Relaxed structures: W(110) on TiAl-ended Ti3AlN(001) (antiperovskite structure)

The metal film is strained to fit the substrate, and the learned potential PET-MAD placed it. DFT then relaxed the substrate's upper half and the film's two nearest planes, with the rest of the film rigid.

The substrate's slab alone (10 Al, 10 N and 30 Ti atoms), relaxed in r2SCAN+rVV10:
50
Lattice="4.1047 8.2094 0 -8.2094 4.1047 0 0 0 26.4236" pbc="T T F"
N -2.052 2.053 5.5
N -6.156 6.157 5.5
N -2.052 6.157 5.5
N 2.053 6.157 5.5
N -2.052 10.262 5.5
Ti -4.104 2.052 5.82
Ti 0 2.052 5.82
Ti -6.157 4.105 5.819
Ti -2.052 4.105 5.819
Ti 2.052 4.105 5.819
Ti -4.104 6.157 5.82
Ti 0.001 6.157 5.82
Ti -2.052 8.21 5.819
Ti 2.052 8.21 5.819
Ti -4.104 10.262 5.82
Al 0 0 7.698
Ti -2.052 2.052 7.698
Al -4.105 4.105 7.698
Al 0 4.105 7.698
Ti -6.157 6.157 7.698
Ti -2.052 6.157 7.698
Ti 2.052 6.157 7.698
Al -4.105 8.209 7.698
Al 0 8.209 7.698
Ti -2.052 10.262 7.698
Ti -4.105 2.052 9.75
N -2.052 2.052 9.75
Ti 0 2.052 9.75
Ti -6.157 4.105 9.75
Ti -2.052 4.105 9.75
Ti 2.052 4.105 9.75
N -6.157 6.157 9.75
Ti -4.105 6.157 9.75
N -2.052 6.157 9.75
Ti 0 6.157 9.75
N 2.052 6.157 9.75
Ti -2.052 8.209 9.75
Ti 2.052 8.209 9.75
Ti -4.105 10.262 9.75
N -2.052 10.262 9.75
Al 0 -0.001 11.758
Ti -2.053 2.052 11.779
Al -4.104 4.104 11.758
Al 0 4.104 11.758
Ti -6.157 6.157 11.779
Ti -2.053 6.157 11.779
Ti 2.052 6.157 11.779
Al -4.104 8.209 11.758
Al 0 8.209 11.758
Ti -2.053 10.261 11.779

The strained film alone (48 W atoms), relaxed in r2SCAN+rVV10:
48
Lattice="4.1047 8.2094 0 -8.2094 4.1047 0 0 0 26.4236" pbc="T T F"
W 0.162 1.02 14.087
W -2.574 2.388 14.087
W -5.311 3.757 14.087
W -0.18 3.757 14.087
W -2.916 5.125 14.087
W 2.215 5.125 14.087
W -5.653 6.493 14.087
W -0.522 6.493 14.087
W -3.258 7.861 14.087
W 1.872 7.861 14.087
W -0.864 9.23 14.087
W -3.601 10.598 14.087
W -1.204 1.703 16.25
W -3.94 3.072 16.25
W 1.191 3.072 16.25
W -6.677 4.44 16.25
W -1.546 4.44 16.25
W -4.282 5.808 16.25
W 0.849 5.808 16.25
W -1.888 7.176 16.25
W 3.243 7.176 16.25
W -4.624 8.544 16.25
W 0.507 8.544 16.25
W -2.23 9.913 16.25
W 0.165 1.02 18.495
W -2.571 2.388 18.495
W -5.308 3.756 18.495
W -0.177 3.756 18.495
W -2.913 5.124 18.495
W 2.218 5.124 18.495
W -5.65 6.492 18.495
W -0.519 6.492 18.495
W -3.256 7.861 18.495
W 1.875 7.861 18.495
W -0.861 9.229 18.495
W -3.598 10.597 18.495
W -1.203 1.704 20.73
W -3.94 3.072 20.73
W 1.191 3.072 20.73
W -6.676 4.44 20.73
W -1.545 4.44 20.73
W -4.282 5.808 20.73
W 0.849 5.808 20.73
W -1.887 7.177 20.73
W 3.244 7.177 20.73
W -4.624 8.545 20.73
W 0.507 8.545 20.73
W -2.229 9.913 20.73
